Relaxed point defects in Al3InZn2Se8 (C2)

Each is one defect in a periodic cell, named by the atoms that it adds and removes. Nearby atoms may have rearranged, and its site needn't be the most stable one. Unless it was free, the lattice is the bulk crystal's, which may come from another functional.

One interstitial In atom (Al12In5Se32Zn8, charge +3), relaxed in r2SCAN+rVV10:
57
Lattice="0 -11.1035 0 -4.9754 -5.5517 9.8068 -7.5099 0 -9.9445" pbc="T T T"
Se -7.03 -6.86 -8.154
Se -7.027 -1.32 -8.122
Al -6.307 -5.343 -6.501
Al -6.31 -10.971 -6.392
Se -8.089 -9.438 -5.788
Se -8.068 -3.885 -5.777
Se -5.754 -6.865 -4.567
Se -5.708 -12.163 -4.338
Al -7.525 -2.557 -3.848
Al -7.604 -8.319 -3.712
Se -9.458 -12.555 -3.096
Se -9.465 -7.023 -3.084
Se -2.98 -3.979 -3.113
Se -3.199 -9.828 -3.003
In -5.022 -5.435 -2.493
Se -6.764 -9.675 -1.971
Se -7.018 -3.927 -1.87
Zn -8.79 -10.999 -1.268
Zn -2.323 -8.342 -1.264
Zn -8.964 -5.573 -1.173
Se -10.707 -9.557 -0.964
Zn -2.454 -2.49 -1.001
Se -10.736 -15.093 -0.941
Se -4.468 -12.297 -0.881
Se -4.369 -6.98 -0.583
Al -6.409 -8.264 -0.067
Al -6.212 -13.59 0.027
Al -0.013 -10.924 -0.013
Se -8.089 -12.314 0.642
Se -1.813 -9.562 0.73
Se -8.079 -6.795 0.683
Se -1.793 -4.01 0.716
Zn -10.024 -13.75 0.947
Zn -10.058 -8.222 0.936
Zn -3.762 -10.973 1.039
Zn -3.721 -5.335 1.222
Se -5.744 -9.65 1.773
Se -5.762 -4.08 1.77
Se -9.335 -15.367 2.715
Se -9.275 -9.806 2.734
Se -3.059 -12.569 2.821
Se -3.035 -7.02 2.872
Al -4.975 -13.761 3.523
Al -4.997 -8.204 3.51
Se -6.792 -12.219 4.065
Se -6.741 -6.624 4.105
In -8.783 -8.134 4.581
In -8.576 -13.991 4.703
In -2.517 -11.071 4.824
In -2.512 -5.498 4.871
Se -4.437 -9.436 5.535
Se -4.439 -3.879 5.555
Al -6.139 -11.047 6.07
Al -6.191 -5.445 6.17
Se -5.485 -12.399 7.885
Se -5.465 -6.859 7.934
Al -4.975 -10.918 9.746

One interstitial In atom (Al12In5Se32Zn8, charge +1), loosely relaxed in r2SCAN+rVV10:
57
Lattice="0 -11.1035 0 -4.9754 -5.5517 9.8068 -7.5099 0 -9.9445" pbc="T T T"
Al -7.539 -5.434 -9.804
Se -7.095 -1.353 -8.15
Se -6.943 -6.903 -7.978
Al -6.348 -11.081 -6.347
Al -6.37 -5.498 -6.149
Se -8.05 -9.475 -5.718
Se -8.169 -3.981 -5.666
In -3.738 -2.66 -4.773
Se -5.804 -12.253 -4.27
Se -5.811 -6.713 -4.139
Al -7.528 -8.297 -3.654
Al -7.571 -2.7 -3.68
Se -9.534 -12.586 -3.095
Se -3.213 -9.68 -3.146
Se -9.456 -7.112 -2.959
Se -3.135 -4.336 -2.94
Se -6.773 -9.73 -1.907
Se -6.768 -4.123 -1.948
Zn -8.846 -10.916 -1.412
Zn -2.545 -8.242 -1.238
Zn -8.745 -5.477 -1.234
Zn -2.493 -2.725 -1.112
Se -10.741 -15.205 -0.943
Se -4.429 -12.371 -0.866
Se -10.769 -9.603 -0.84
Se -4.501 -6.864 -0.791
Al -6.134 -13.799 -0.111
Al -0.091 -10.96 -0.05
Al -6.295 -8.23 -0.072
Se -8.172 -12.562 0.316
Se -1.861 -9.563 0.68
Se -8.033 -6.806 0.674
Zn -10.066 -8.05 0.841
Se -1.856 -4.077 0.802
Zn -10.131 -14.024 1.038
Zn -3.761 -11.03 1.043
Zn -3.792 -5.515 1.08
Se -5.811 -9.741 1.816
Se -5.729 -4.07 1.828
Se -9.355 -15.549 2.793
Se -2.886 -12.568 2.79
In -8.196 -11.736 2.754
Se -9.584 -9.51 2.928
Se -3.104 -7.11 2.86
Al -4.712 -13.855 3.539
Al -5.048 -8.269 3.573
Se -6.811 -6.698 4.136
Se -6.217 -12.329 4.531
In -8.848 -13.731 4.6
In -2.524 -11.068 4.831
In -2.518 -5.712 4.935
Se -4.323 -9.336 5.623
Se -4.354 -4.012 5.578
Al -6.262 -5.398 6.135
Al -5.993 -10.883 6.395
Se -5.584 -6.861 7.898
Se -5.46 -12.433 8.099

One interstitial In atom (Al12In5Se32Zn8, charge +2, atomic moments summing to 0.7 μB), loosely relaxed in r2SCAN+rVV10:
57
Lattice="0 -11.1035 0 -4.9754 -5.5517 9.8068 -7.5099 0 -9.9445" pbc="T T T"
Se -7.038 -6.852 -8.193
Se -7.022 -1.328 -8.123
Al -6.32 -5.391 -6.486
Al -6.302 -10.978 -6.391
Se -8.077 -9.443 -5.806
Se -8.057 -3.898 -5.751
Se -5.772 -6.92 -4.624
Se -5.711 -12.182 -4.342
Al -7.542 -2.558 -3.814
Al -7.576 -8.321 -3.737
Se -9.478 -12.534 -3.114
Se -9.436 -7.032 -3.068
Se -2.859 -3.896 -3.134
Se -3.198 -9.826 -3.008
In -5.001 -5.391 -2.475
Se -6.768 -9.675 -1.969
Se -7.116 -3.864 -1.834
Zn -8.793 -11.002 -1.273
Zn -2.341 -8.343 -1.247
Zn -8.941 -5.556 -1.17
Se -10.713 -9.554 -0.971
Zn -2.449 -2.487 -1.025
Se -10.742 -15.096 -0.925
Se -4.477 -12.302 -0.876
Se -4.348 -7.041 -0.526
Al -6.261 -13.569 0.007
Al -0.016 -10.92 -0.002
Al -6.372 -8.285 -0.05
Se -8.105 -12.261 0.683
Se -1.82 -9.578 0.74
Se -8.07 -6.821 0.669
Se -1.807 -4.016 0.698
Zn -10.054 -8.233 0.939
Zn -10.012 -13.744 0.95
Zn -3.779 -10.983 1.052
Zn -3.729 -5.362 1.203
Se -5.757 -4.066 1.741
Se -5.771 -9.684 1.816
Se -9.321 -15.396 2.694
Se -3.065 -12.591 2.815
Se -9.309 -9.799 2.757
Se -3.03 -7.007 2.899
Al -4.987 -13.769 3.518
Al -4.999 -8.198 3.511
Se -6.797 -12.234 4.08
Se -6.731 -6.592 4.08
In -8.753 -8.139 4.604
In -8.616 -13.992 4.696
In -2.502 -11.062 4.795
In -2.496 -5.503 4.901
Se -4.407 -9.438 5.517
Se -4.433 -3.878 5.554
Al -6.13 -11.013 6.056
Al -6.192 -5.44 6.162
Se -5.507 -12.395 7.865
Se -5.453 -6.835 7.938
Al -4.989 -10.917 9.717

Se in place of one Al atom (Al11In4Se33Zn8, charge +1), relaxed in r2SCAN+rVV10:
56
Lattice="0 -11.1035 0 -4.9754 -5.5517 9.8068 -7.5099 0 -9.9445" pbc="T T T"
Se -7.006 -6.878 -8.087
Se -6.965 -1.463 -7.847
Al -6.258 -5.474 -6.315
Al -6.243 -11.023 -6.201
Se -8.05 -9.493 -5.683
Se -8.03 -3.93 -5.7
In -9.975 -5.568 -5.081
In -10.008 -11.107 -5.01
Se -5.704 -6.714 -4.296
Se -5.663 -1.171 -4.206
Al -7.489 -8.238 -3.675
Al -7.476 -2.693 -3.671
Se -9.418 -12.602 -3.001
Se -3.171 -9.82 -2.971
Se -9.44 -7.036 -3.043
Se -3.212 -4.297 -2.972
Se -6.755 -9.657 -1.919
Se -6.769 -4.113 -1.902
Zn -8.733 -10.997 -1.2
Zn -2.49 -8.193 -1.218
Zn -8.724 -5.492 -1.239
Zn -2.512 -2.725 -1.175
Se -10.678 -15.06 -0.928
Se -10.685 -9.582 -0.878
Se -4.42 -12.368 -0.814
Se -4.447 -6.825 -0.823
Al -6.23 -13.725 -0.058
Al -6.256 -8.174 -0.075
Se -0.005 -10.993 0
Al 0.001 -5.388 0.001
Se -8.045 -12.375 0.676
Se -8.068 -6.815 0.67
Se -1.803 -4.032 0.739
Se -1.814 -9.485 0.792
Zn -9.973 -8.281 1.038
Zn -9.993 -13.756 1.073
Zn -3.763 -11.031 1.089
Zn -3.751 -5.455 1.053
Se -5.726 -9.676 1.765
Se -5.721 -4.11 1.782
Se -9.319 -15.374 2.835
Se -9.28 -9.851 2.836
Se -3.049 -12.576 2.901
Se -3.075 -7.063 2.858
Al -4.99 -13.792 3.539
Al -5.022 -8.25 3.531
Se -6.819 -6.709 4.068
Se -6.768 -12.26 4.157
In -8.723 -13.862 4.832
In -8.725 -8.34 4.834
Se -4.421 -3.955 5.539
Se -4.454 -9.482 5.562
Al -6.244 -5.465 6.066
Al -6.231 -11.021 6.179
Se -5.511 -7.012 7.709
Se -5.472 -12.425 7.945

Se in place of one In atom (Al12In3Se33Zn8, charge +1), loosely relaxed in r2SCAN+rVV10:
56
Lattice="0 -11.1035 0 -4.9754 -5.5517 9.8068 -7.5099 0 -9.9445" pbc="T T T"
Se -6.996 -6.9 -8.083
Se -6.978 -1.335 -8.13
Al -6.213 -11.041 -6.371
Al -6.246 -5.479 -6.332
Se -7.958 -9.458 -5.777
Se -8.044 -3.951 -5.748
Se -9.981 -11.106 -5.035
Se -5.688 -6.708 -4.304
Se -5.71 -1.146 -4.314
Al -7.46 -2.713 -3.76
Al -7.464 -8.244 -3.692
Se -9.476 -12.601 -3.12
Se -3.19 -9.814 -2.967
Se -9.411 -7.058 -3.039
Se -3.234 -4.264 -2.95
Se -6.758 -9.689 -1.941
Se -6.777 -4.066 -1.94
Zn -8.764 -10.963 -1.218
Zn -8.716 -5.492 -1.219
Zn -2.502 -8.248 -1.144
Zn -2.494 -2.7 -1.144
Se -10.65 -15.146 -0.92
Se -10.72 -9.591 -0.889
Se -4.41 -12.355 -0.77
Se -4.458 -6.838 -0.832
Al -6.244 -13.692 -0.077
Al -6.24 -8.208 -0.074
Al -0.025 -5.401 0.022
Se -8.077 -12.358 0.629
Se -1.763 -9.585 0.74
Se -8.024 -6.832 0.673
Se -1.843 -4.046 0.767
Zn -10.001 -13.801 0.987
Zn -9.975 -8.247 0.99
Zn -3.718 -10.965 1.081
Zn -3.774 -5.499 1.062
Se -5.724 -9.691 1.792
Se -5.698 -4.058 1.79
Se -9.266 -15.363 2.798
Se -9.295 -9.815 2.818
Se -3.081 -7.063 2.889
Se -2.977 -12.597 2.972
Al -5.035 -8.24 3.549
Al -5.008 -13.806 3.61
Se -6.8 -6.686 4.143
Se -6.767 -12.241 4.159
In -8.714 -13.879 4.824
In -8.73 -8.325 4.828
In -2.483 -5.576 4.892
Se -4.55 -9.426 5.631
Se -4.426 -3.952 5.596
Al -6.27 -11.022 6.215
Al -6.236 -5.473 6.18
Se -5.493 -6.898 7.931
Se -5.509 -12.431 7.97
Al -4.955 -16.503 9.768

Zn in place of one Se atom (Al12In4Se31Zn9, charge +2), relaxed in r2SCAN+rVV10:
56
Lattice="0 -11.1035 0 -4.9754 -5.5517 9.8068 -7.5099 0 -9.9445" pbc="T T T"
Al -7.515 -10.925 -9.891
Se -6.928 -6.707 -8.297
Se -7.058 -1.357 -8.057
Al -6.309 -5.475 -6.365
Al -6.274 -11.02 -6.295
Se -8.065 -9.489 -5.712
Se -8.108 -4.004 -5.665
In -9.979 -11.139 -5.052
In -3.783 -8.366 -4.935
Se -5.749 -6.715 -4.337
Se -5.713 -1.201 -4.306
Al -7.486 -8.276 -3.7
Al -7.478 -2.759 -3.686
Se -9.419 -12.613 -3.002
Se -3.216 -4.289 -2.98
Se -3.152 -9.829 -2.915
Se -9.455 -7.137 -2.916
Se -6.643 -9.619 -1.935
Se -6.743 -4.152 -1.903
Zn -11.261 -8.821 -1.688
Zn -8.176 -11.352 -1.381
Zn -8.724 -5.424 -1.163
Zn -2.445 -8.223 -1.111
Zn -2.603 -2.744 -1.126
Se -10.692 -15.166 -0.885
Se -4.48 -12.375 -0.804
Se -4.41 -6.827 -0.792
Al -6.206 -13.801 -0.02
Al -6.173 -8.198 -0.007
Se -8.002 -12.401 0.719
Se -8.014 -6.834 0.663
Se -1.805 -9.592 0.785
Se -1.806 -4.003 0.751
Zn -10.014 -13.774 0.982
Zn -3.738 -11.045 1.09
Zn -3.696 -5.494 1.096
Zn -9.946 -8.027 1.31
Se -5.719 -9.691 1.835
Se -5.694 -4.173 1.817
Se -9.341 -15.355 2.817
Se -9.315 -9.834 2.794
Se -3.074 -12.624 2.911
Se -3.01 -7.081 2.927
Al -5.012 -13.826 3.571
Al -4.978 -8.23 3.56
Se -6.814 -12.303 4.16
Se -6.764 -6.712 4.174
In -8.714 -8.34 4.827
In -2.555 -5.613 4.964
Se -4.445 -9.538 5.603
Se -4.429 -3.932 5.623
Al -6.272 -11.072 6.173
Al -6.207 -5.465 6.175
Se -5.452 -12.4 7.941
Se -5.547 -6.894 8.019
Al -4.93 -10.718 9.622

Zn in place of one Se atom (Al12In4Se31Zn9, charge +4), relaxed in r2SCAN+rVV10:
56
Lattice="0 -11.1035 0 -4.9754 -5.5517 9.8068 -7.5099 0 -9.9445" pbc="T T T"
Al -7.447 -10.898 -9.826
Se -6.914 -6.921 -8.037
Se -7.018 -1.365 -8.038
Al -6.25 -11.018 -6.269
Al -6.273 -5.427 -6.289
Se -8.059 -9.481 -5.745
Se -8.034 -3.884 -5.707
In -9.846 -11.233 -5.075
In -3.769 -8.333 -4.958
In -3.742 -2.792 -4.925
Se -5.703 -6.692 -4.287
Se -5.695 -1.174 -4.262
Al -7.427 -8.287 -3.757
Al -7.447 -2.74 -3.646
Se -9.422 -12.632 -2.973
Se -3.225 -9.864 -2.958
Se -9.293 -6.903 -3.038
Se -3.241 -4.329 -2.935
Se -6.668 -9.611 -1.954
Se -6.71 -4.136 -1.873
Zn -8.144 -11.374 -1.381
Zn -2.537 -8.351 -1.143
Zn -8.69 -5.326 -1.067
Zn -2.68 -2.842 -1.088
Se -10.688 -15.131 -0.905
Se -4.464 -12.382 -0.788
Se -4.395 -6.83 -0.794
Al -6.213 -13.774 0.009
Al -6.174 -8.196 -0.041
Al -0.597 -5.854 0.205
Se -8.012 -12.373 0.744
Se -7.95 -6.785 0.677
Se -1.802 -9.617 0.78
Se -1.832 -4.03 0.842
Zn -9.931 -13.846 0.996
Zn -3.747 -11.046 1.104
Zn -3.837 -5.49 1.146
Zn -9.823 -7.889 1.529
Se -5.74 -9.707 1.789
Se -5.763 -4.147 1.861
Se -9.296 -15.389 2.841
Se -9.266 -9.836 2.822
Se -3.074 -12.641 2.89
Se -3.03 -7.083 2.916
Al -5.018 -8.226 3.478
Al -5.026 -13.797 3.589
Se -6.807 -12.26 4.181
Se -6.767 -6.737 4.191
In -2.511 -5.443 4.8
Se -4.452 -9.667 5.471
Se -4.431 -3.908 5.631
Al -6.245 -5.415 6.141
Al -6.322 -11.117 6.245
Zn -3.875 -7.973 7.043
Se -5.45 -12.519 7.963
Se -5.666 -6.842 8.064

Zn in place of one Se atom (Al12In4Se31Zn9, charge -2), loosely relaxed in r2SCAN+rVV10:
56
Lattice="0 -11.1035 0 -4.9754 -5.5517 9.8068 -7.5099 0 -9.9445" pbc="T T T"
Al -7.498 -10.977 -9.928
Al -7.503 -5.477 -9.905
Se -6.918 -1.432 -8.21
Se -6.965 -6.938 -7.974
Al -6.295 -10.88 -6.577
Al -6.229 -5.459 -6.238
Zn -7.836 -9.185 -5.924
Se -8.056 -3.96 -5.694
In -9.714 -10.813 -5.254
In -3.881 -8.333 -4.968
In -10.024 -5.544 -4.969
In -3.828 -2.741 -4.934
Se -5.771 -1.096 -4.439
Se -5.602 -6.54 -4.177
Al -7.584 -8.066 -3.826
Al -7.522 -2.61 -3.718
Se -9.469 -12.555 -3.162
Se -3.218 -9.825 -2.954
Se -9.479 -6.908 -2.892
Se -3.215 -4.239 -2.918
Se -6.818 -9.568 -2.02
Se -6.777 -4.05 -1.943
Zn -8.698 -11.087 -1.356
Zn -8.752 -5.354 -1.159
Zn -2.494 -8.308 -1.101
Zn -2.479 -2.707 -1.11
Se -10.676 -9.717 -0.899
Se -10.719 -15.072 -0.811
Se -4.426 -12.372 -0.816
Se -4.418 -6.856 -0.78
Al -6.224 -13.725 -0.076
Al -6.261 -8.208 -0.114
Se -8.012 -12.334 0.627
Se -8.036 -6.83 0.662
Se -1.807 -9.651 0.812
Se -1.781 -4.096 0.775
Zn -9.95 -8.302 0.914
Zn -9.912 -13.794 1.093
Zn -3.734 -5.508 1.112
Zn -3.766 -11.106 1.156
Se -5.72 -4.143 1.748
Se -5.731 -9.658 1.77
Se -9.088 -15.401 2.784
Se -9.303 -9.797 2.834
Se -3.144 -12.654 2.935
Se -3.091 -7.079 2.984
Al -5.059 -13.803 3.543
Al -5.052 -8.307 3.619
Se -6.852 -12.302 4.205
Se -6.814 -6.725 4.172
Se -4.532 -9.541 5.585
Se -4.501 -3.944 5.57
Al -6.268 -11.024 6.199
Al -6.264 -5.479 6.184
Se -5.538 -12.463 7.979
Se -5.511 -6.872 7.955

Zn in place of one Se atom (Al12In4Se31Zn9, charge -4), relaxed in r2SCAN+rVV10:
56
Lattice="0 -11.1035 0 -4.9754 -5.5517 9.8068 -7.5099 0 -9.9445" pbc="T T T"
Se -7.042 -1.313 -8.067
Zn -6.927 -7.096 -7.937
Al -6.295 -10.846 -6.414
Se -7.691 -8.883 -6.253
Al -6.305 -5.576 -6.25
Se -8.009 -3.839 -5.573
In -9.927 -5.495 -5.11
In -3.884 -2.588 -4.994
In -9.502 -10.9 -4.796
Se -5.911 -12.126 -4.335
Se -5.569 -6.668 -4.079
Al -7.411 -8.239 -3.917
Al -7.629 -2.625 -3.541
Se -9.363 -7.081 -3.161
Se -3.171 -9.807 -3.054
Se -3.218 -4.166 -3.037
Se -9.61 -12.808 -2.775
Se -6.894 -9.666 -2.006
Se -6.707 -4.111 -1.904
Zn -8.705 -5.551 -1.283
Zn -8.852 -11.122 -1.172
Zn -2.503 -8.249 -1.235
Zn -2.479 -2.697 -1.191
Se -10.611 -15.283 -0.83
Se -4.393 -12.339 -0.849
Se -10.82 -9.745 -0.765
Se -4.467 -6.867 -0.774
Al -12.46 -16.54 -0.151
Al -6.18 -13.705 -0.087
Al -6.28 -8.253 -0.129
Al -0.134 -5.694 0.203
Se -8.089 -6.921 0.623
Se -7.929 -12.374 0.685
Se -1.806 -9.615 0.651
Se -1.858 -4.038 0.696
Zn -10.086 -8.323 1.026
Zn -9.978 -13.746 1.136
Zn -3.706 -11.086 1.137
Zn -3.768 -5.443 1.067
Se -5.707 -9.662 1.761
Se -5.71 -4.074 1.778
Se -9.108 -15.589 2.836
Se -9.374 -9.755 2.911
Se -3.108 -7.017 2.876
Se -3.08 -12.488 3.032
Al -4.97 -13.727 3.537
Al -5.006 -8.279 3.583
Se -6.828 -12.27 4.105
Se -6.73 -6.694 4.172
In -8.817 -13.867 4.702
Se -4.474 -9.516 5.528
Se -4.422 -3.925 5.543
Al -6.27 -10.96 6.093
Al -6.186 -5.451 6.163
Se -5.615 -12.391 7.849
Se -5.467 -6.887 7.919

Zn in place of one Se atom (Al12In4Se31Zn9, charge +1, atomic moments summing to 0.5 μB), loosely relaxed in r2SCAN+rVV10:
56
Lattice="0 -11.1035 0 -4.9754 -5.5517 9.8068 -7.5099 0 -9.9445" pbc="T T T"
Al -7.514 -10.948 -9.862
Se -6.961 -6.756 -8.275
Se -7.024 -1.337 -8.033
Al -6.292 -5.448 -6.41
Al -6.267 -11.016 -6.297
Se -8.05 -9.472 -5.697
Se -8.093 -3.977 -5.683
In -9.985 -11.105 -5.055
In -10.025 -5.606 -4.982
In -3.766 -8.353 -4.935
Se -5.729 -6.69 -4.37
Se -5.702 -1.195 -4.302
Al -7.483 -8.226 -3.701
Al -7.476 -2.739 -3.694
Se -9.419 -12.591 -3.01
Se -3.206 -4.271 -3.005
Se -3.172 -9.873 -2.94
Se -9.445 -7.109 -2.923
Se -6.658 -9.576 -1.923
Se -6.751 -4.131 -1.907
Zn -8.207 -11.3 -1.385
Zn -11.103 -8.859 -1.221
Zn -2.493 -8.277 -1.133
Zn -8.703 -5.459 -1.133
Zn -2.587 -2.735 -1.138
Se -10.684 -15.188 -0.873
Se -4.476 -12.373 -0.799
Se -4.411 -6.826 -0.803
Al -6.216 -13.785 -0.027
Al -6.193 -8.149 0.01
Se -8.016 -12.383 0.702
Se -1.843 -4.04 0.741
Se -1.818 -9.6 0.777
Se -7.963 -6.767 0.754
Zn -9.976 -8.119 0.906
Zn -10.02 -13.776 0.98
Zn -3.745 -11.048 1.101
Zn -3.738 -5.504 1.11
Se -5.716 -9.683 1.824
Se -5.715 -4.148 1.822
Se -9.354 -9.77 2.718
Se -9.335 -15.337 2.826
Se -3.07 -12.623 2.922
Se -3.026 -7.078 2.932
Al -5.012 -13.82 3.583
Al -4.976 -8.258 3.58
Se -6.81 -12.285 4.147
Se -6.747 -6.722 4.191
In -8.726 -8.35 4.766
Se -4.433 -9.524 5.624
Se -4.428 -3.956 5.615
Al -6.258 -11.06 6.17
Al -6.192 -5.503 6.209
Se -5.514 -12.485 7.901
Se -5.509 -6.93 8.048
Al -5.016 -10.831 9.597

Zn in place of one Se atom (Al12In4Se31Zn9, charge -1, atomic moments summing to 0.5 μB), relaxed in r2SCAN+rVV10:
56
Lattice="0 -11.1035 0 -4.9754 -5.5517 9.8068 -7.5099 0 -9.9445" pbc="T T T"
Al -7.524 -5.479 -9.9
Se -6.969 -1.417 -8.204
Se -6.975 -6.945 -7.958
Al -6.431 -11.001 -6.449
Al -6.232 -5.45 -6.231
Zn -7.941 -9.024 -5.93
Se -8.059 -3.953 -5.687
In -9.63 -10.99 -5.386
In -10.023 -5.54 -4.958
In -3.788 -2.736 -4.963
In -3.845 -8.312 -4.927
Se -5.77 -1.117 -4.382
Se -5.578 -6.51 -4.16
Al -7.521 -8.007 -3.778
Al -7.524 -2.648 -3.689
Se -9.452 -12.517 -3.187
Se -3.126 -4.224 -2.961
Se -3.206 -9.829 -2.937
Se -9.471 -6.931 -2.895
Se -6.813 -9.561 -2.017
Se -6.775 -4.07 -1.922
Zn -8.713 -11.052 -1.342
Zn -2.493 -8.277 -1.104
Zn -8.752 -5.376 -1.142
Zn -2.477 -2.701 -1.111
Se -10.698 -9.701 -0.874
Se -10.71 -15.077 -0.837
Se -4.446 -12.39 -0.845
Se -4.426 -6.843 -0.775
Al -12.478 -16.516 -0.149
Al -6.239 -13.73 -0.063
Al -6.268 -8.192 -0.102
Se -8.034 -12.337 0.625
Se -8.049 -6.826 0.689
Se -1.809 -9.648 0.802
Se -1.801 -4.101 0.769
Zn -9.964 -8.287 0.942
Zn -9.936 -13.79 1.064
Zn -3.789 -11.086 1.096
Zn -3.757 -5.498 1.121
Se -5.734 -9.66 1.766
Se -5.774 -4.152 1.776
Se -3.147 -12.699 2.837
Se -9.306 -9.797 2.829
Se -9.313 -15.383 2.862
Se -3.054 -7.075 2.982
Al -5.066 -13.815 3.546
Al -5.008 -8.317 3.603
Se -6.831 -12.288 4.189
Se -6.771 -6.724 4.166
Se -4.374 -9.596 5.517
Se -4.485 -3.932 5.574
Al -6.177 -11.022 6.177
Al -6.247 -5.474 6.186
Se -5.499 -6.883 7.946
Se -5.515 -12.465 7.978

Zn in place of one Se atom (Al12In4Se31Zn9, charge -3, atomic moments summing to 0.5 μB), relaxed in r2SCAN+rVV10:
56
Lattice="0 -11.1035 0 -4.9754 -5.5517 9.8068 -7.5099 0 -9.9445" pbc="T T T"
Al -7.544 -5.695 -9.818
Se -7.017 -1.307 -8.07
Zn -6.923 -7.079 -7.894
Al -6.232 -10.866 -6.422
Se -7.618 -8.91 -6.224
Al -6.359 -5.494 -6.193
Se -8.059 -3.81 -5.574
In -9.965 -5.491 -5.076
In -3.85 -2.635 -4.966
In -9.553 -10.878 -4.865
Se -5.855 -12.146 -4.341
Se -5.557 -6.631 -4.085
Al -7.377 -8.217 -3.893
Al -7.609 -2.614 -3.54
Se -9.353 -7.09 -3.155
Se -3.197 -9.815 -3.038
Se -3.22 -4.185 -2.998
Se -9.587 -12.762 -2.815
Se -6.858 -9.662 -2.006
Se -6.722 -4.101 -1.892
Zn -8.697 -5.558 -1.287
Zn -8.823 -11.096 -1.206
Zn -2.508 -8.256 -1.22
Zn -2.488 -2.721 -1.132
Se -10.654 -15.304 -0.921
Se -4.425 -12.369 -0.809
Se -10.781 -9.713 -0.792
Se -4.458 -6.858 -0.773
Al -6.272 -8.24 -0.123
Al -6.233 -13.712 -0.05
Se -8.084 -6.906 0.629
Se -8.029 -12.386 0.698
Se -1.811 -9.61 0.672
Se -1.792 -4.102 0.721
Zn -10.034 -13.844 0.965
Zn -10.066 -8.313 1.031
Zn -3.723 -11.081 1.146
Zn -3.752 -5.451 1.077
Se -5.722 -9.663 1.762
Se -5.707 -4.094 1.786
Se -9.106 -15.483 2.779
Se -9.386 -9.758 2.918
Se -3.094 -7.021 2.896
Se -3.082 -12.514 3.009
Al -4.975 -13.737 3.536
Al -5.016 -8.277 3.579
Se -6.811 -12.254 4.116
Se -6.766 -6.692 4.149
In -8.784 -13.85 4.737
Se -4.491 -9.493 5.539
Se -4.453 -3.93 5.553
Al -6.261 -10.956 6.111
Al -6.217 -5.463 6.161
Se -5.592 -12.425 7.842
Se -5.504 -6.902 7.921
Al -4.983 -16.554 9.787

Zn in place of one In atom (Al12In3Se32Zn9, charge -1), relaxed in r2SCAN+rVV10:
56
Lattice="0 -11.1035 0 -4.9754 -5.5517 9.8068 -7.5099 0 -9.9445" pbc="T T T"
Se -6.996 -6.886 -8.093
Se -6.987 -1.326 -8.102
Al -6.331 -10.993 -6.312
Al -6.275 -5.471 -6.321
Se -8.144 -9.562 -5.676
Se -8.043 -3.93 -5.71
Se -5.724 -6.736 -4.314
Se -5.704 -1.161 -4.321
Al -7.517 -8.293 -3.733
Al -7.534 -2.641 -3.689
Se -9.453 -12.518 -3.145
Se -3.172 -9.814 -2.977
Se -9.412 -7.027 -3.037
Se -3.145 -4.266 -2.977
Se -6.773 -9.654 -1.924
Se -6.76 -4.077 -1.943
Zn -8.759 -11.066 -1.288
Zn -8.72 -5.455 -1.226
Zn -2.49 -8.241 -1.148
Zn -2.489 -2.695 -1.143
Se -10.68 -15.149 -0.901
Se -10.681 -9.607 -0.881
Se -4.429 -12.373 -0.804
Se -4.443 -6.821 -0.821
Al -6.244 -13.72 -0.075
Al -6.242 -8.183 -0.074
Al -0.004 -5.4 -0.001
Se -8.055 -12.367 0.651
Se -1.804 -9.605 0.73
Se -8.041 -6.818 0.668
Se -1.806 -4.045 0.752
Zn -9.995 -13.793 0.988
Zn -9.994 -8.238 0.994
Zn -3.726 -11.069 1.131
Zn -3.763 -5.459 1.072
Se -5.71 -9.658 1.775
Se -5.72 -4.079 1.791
Se -9.342 -15.367 2.825
Se -9.315 -9.814 2.825
Se -3.072 -7.03 2.887
Se -3.034 -12.519 2.992
Al -4.95 -13.749 3.541
Al -4.968 -8.295 3.582
Se -6.773 -12.261 4.169
Se -6.756 -6.732 4.162
In -8.724 -13.872 4.819
In -8.729 -8.322 4.834
Zn -2.49 -11.113 4.895
In -2.484 -5.545 4.895
Se -4.34 -9.563 5.525
Se -4.434 -3.934 5.561
Al -6.153 -10.992 6.164
Al -6.208 -5.47 6.172
Se -5.488 -6.883 7.944
Se -5.495 -12.428 7.954
Al -4.972 -16.504 9.798

Al in place of one Se atom (Al13In4Se31Zn8, charge +1), relaxed in r2SCAN+rVV10:
56
Lattice="0 -11.1035 0 -4.9754 -5.5517 9.8068 -7.5099 0 -9.9445" pbc="T T T"
Se -6.964 -1.487 -8.139
Se -6.922 -6.822 -8.032
Al -8.485 -8.313 -6.716
Al -6.624 -11.255 -6.202
Al -6.212 -5.381 -6.205
Se -8.04 -3.905 -5.654
In -9.348 -11.184 -5.343
In -10.042 -5.406 -4.898
In -3.841 -8.325 -4.816
Se -5.71 -6.591 -4.197
Se -5.698 -1.22 -4.219
Al -7.683 -8.043 -4.037
Al -7.479 -2.729 -3.574
Se -9.445 -12.616 -3.12
Se -9.531 -6.97 -2.973
Se -3 -4.253 -2.974
Se -3.166 -9.837 -2.833
Se -6.917 -9.57 -2.209
Se -6.721 -4.147 -1.84
Zn -8.744 -11.072 -1.331
Zn -8.718 -5.468 -1.161
Zn -2.433 -8.212 -1.063
Zn -2.502 -2.671 -1.105
Se -10.694 -9.659 -0.881
Se -10.672 -15.139 -0.84
Se -4.454 -12.36 -0.785
Se -4.421 -6.88 -0.831
Al -6.304 -8.22 -0.222
Al -12.394 -16.541 -0.038
Al -6.257 -13.725 -0.023
Al -0.068 -5.375 -0.046
Se -8.069 -12.349 0.664
Se -8.022 -6.857 0.69
Se -1.844 -4.066 0.781
Zn -9.907 -13.873 1.046
Se -1.717 -9.591 1.008
Zn -9.933 -8.307 0.966
Zn -3.851 -5.382 0.951
Zn -3.82 -11.11 1.201
Se -5.725 -9.643 1.717
Se -5.826 -4.153 1.819
Se -9.263 -9.819 2.835
Se -3.114 -12.713 2.877
Se -9.74 -15.349 3.049
Se -3.096 -6.943 2.97
Al -5.065 -13.812 3.565
Al -4.99 -8.358 3.592
Se -6.847 -12.305 4.193
Se -6.722 -6.744 4.207
In -8.702 -8.337 4.853
Se -4.166 -9.687 5.405
Se -4.517 -14.984 5.625
Al -6.056 -11.052 6.139
Al -6.221 -5.486 6.241
Se -5.442 -12.481 7.987
Se -5.51 -6.847 8.049
